Relaxed structures: Pbca PdSe2(001) on Fm-3m CaS(100)

1 cell of PdSe2(001) on 2 of CaS(100), with [010] along [001]; the film is strained by −1.6% and −3.7% in the plane and +5.0% along its normal. The learned potential PET-MAD placed the film on the substrate, for up to three pairs of terminations. DFT then relaxed up to 6 Å on each side of the interface, with the rest of the substrate held and the rest of the film rigid, and the same atoms of each slab alone.

The interface (14 Ca, 12 Pd, 14 S and 24 Se atoms), relaxed in r2SCAN+rVV10:
64
Lattice="4.0193 4.0193 0 -4.0193 4.0193 0 0 0 56" pbc="T T F"
S -2.006 2.008 7.076
S -2.006 6.027 7.076
Ca -4.016 4.017 7.157
Ca 0.003 4.017 7.157
Ca -2.007 2.009 9.916
Ca -2.007 6.028 9.916
S -4.019 4.019 9.95
S 0 4.019 9.95
Ca 0 0 12.773
S -2.01 2.01 12.773
S 2.01 2.01 12.773
Ca 0 4.019 12.773
S 0 0 15.615
Ca -2.01 2.01 15.615
Ca 2.01 2.01 15.615
S 0 4.019 15.615
Ca 0 0 18.457
S -2.01 2.01 18.457
S 2.01 2.01 18.457
Ca 0 4.019 18.457
Ca 2.005 2.005 21.309
S -0.006 4.015 21.287
S 4.011 4.017 21.286
Ca 2.001 6.027 21.31
Ca 0.005 4.009 24.079
Ca 4.003 4.03 24.077
S 1.997 2 24.162
S 1.994 6.022 24.163
Se -0.726 4.2 27.124
Se 0.151 7.341 27.125
Pd -1.832 2.206 27.891
Pd 2.176 2.217 27.89
Se 0.196 1.105 28.678
Se 1.074 4.245 28.68
Se -1.826 3.106 31.161
Se -0.957 6.258 31.16
Pd 0.16 0.206 31.945
Pd 0.16 4.226 31.943
Se 1.285 2.189 32.733
Se 2.152 5.345 32.731
Se -0.729 4.199 35.218
Se 0.139 7.356 35.223
Pd -1.852 2.219 36.01
Pd 2.169 2.217 36.011
Se 0.174 1.099 36.797
Se 1.043 4.254 36.797
Se -1.831 3.107 39.292
Se -0.962 6.263 39.288
Pd 0.16 0.206 40.078
Pd 0.16 4.226 40.076
Se 1.285 2.189 40.866
Se 2.152 5.345 40.864
Se -0.729 4.199 43.351
Se 0.139 7.356 43.357
Pd -1.852 2.219 44.144
Pd 2.169 2.217 44.144
Se 0.176 1.091 44.919
Se 1.04 4.244 44.919
Se -1.797 3.128 47.334
Se -0.932 6.281 47.334
Pd 0.185 0.252 48.069
Pd 0.212 4.245 48.067
Se 1.319 2.216 48.895
Se 2.175 5.38 48.897

The strained slab of Pbca PdSe2(001) alone (12 Pd and 24 Se atoms), relaxed in r2SCAN+rVV10:
36
Lattice="4.0193 4.0193 0 -4.0193 4.0193 0 0 0 35.84" pbc="T T F"
Se -0.713 4.23 7.033
Se 0.154 7.383 7.033
Pd 2.212 2.24 7.866
Pd -1.836 2.268 7.865
Se 0.204 1.126 8.601
Se 1.069 4.28 8.601
Se -1.837 3.113 11.043
Se -0.968 6.263 11.042
Pd 0.149 0.212 11.823
Pd 0.15 4.232 11.821
Se 1.275 2.195 12.61
Se 2.141 5.351 12.609
Se -0.739 4.205 15.095
Se 0.128 7.362 15.101
Pd -1.862 2.225 15.888
Pd 2.158 2.223 15.889
Se 0.164 1.105 16.675
Se 1.032 4.26 16.675
Se -1.842 3.113 19.169
Se -0.973 6.269 19.166
Pd 0.149 0.212 19.956
Pd 0.15 4.232 19.954
Se 1.275 2.195 20.744
Se 2.141 5.351 20.742
Se -0.739 4.205 23.229
Se 0.128 7.362 23.234
Pd -1.862 2.225 24.021
Pd 2.158 2.223 24.022
Se 0.166 1.097 24.797
Se 1.03 4.25 24.796
Se -1.807 3.134 27.211
Se -0.942 6.287 27.211
Pd 0.175 0.258 27.947
Pd 0.202 4.251 27.945
Se 1.309 2.223 28.773
Se 2.164 5.386 28.774
